Relaxed crystal structures

CaMg2AsN (P4/mmm), relaxed in r2SCAN:
{"group": "P4/mmm", "cell": {"a": 4.249, "c": 4.753}, "sites": [["Mg", "2e", 0, 0.5, 0.5], ["Ca", "1c", 0.5, 0.5, 0], ["As", "1a", 0, 0, 0], ["N", "1d", 0.5, 0.5, 0.5]]}

CaMg2SbN (P4/mmm), relaxed in r2SCAN:
{"group": "P4/mmm", "cell": {"a": 4.396, "c": 4.817}, "sites": [["Mg", "2e", 0, 0.5, 0.5], ["Ca", "1c", 0.5, 0.5, 0], ["Sb", "1a", 0, 0, 0], ["N", "1d", 0.5, 0.5, 0.5]]}

Mg2ZnAsN (P4/mmm), relaxed in r2SCAN:
{"group": "P4/mmm", "cell": {"a": 4.266, "c": 4.004}, "sites": [["Mg", "2e", 0, 0.5, 0.5], ["Zn", "1c", 0.5, 0.5, 0], ["As", "1a", 0, 0, 0], ["N", "1d", 0.5, 0.5, 0.5]]}

Mg2BeAsN (P4/mmm), relaxed in r2SCAN:
{"group": "P4/mmm", "cell": {"a": 4.332, "c": 3.476}, "sites": [["Mg", "2e", 0, 0.5, 0.5], ["Be", "1c", 0.5, 0.5, 0], ["As", "1a", 0, 0, 0], ["N", "1d", 0.5, 0.5, 0.5]]}

Mg3AsN (Pm-3m), relaxed in HSE06:
{"group": "Pm-3m", "cell": {"a": 4.204}, "sites": [["Mg", "3c", 0, 0.5, 0.5], ["As", "1a", 0, 0, 0], ["N", "1b", 0.5, 0.5, 0.5]]}
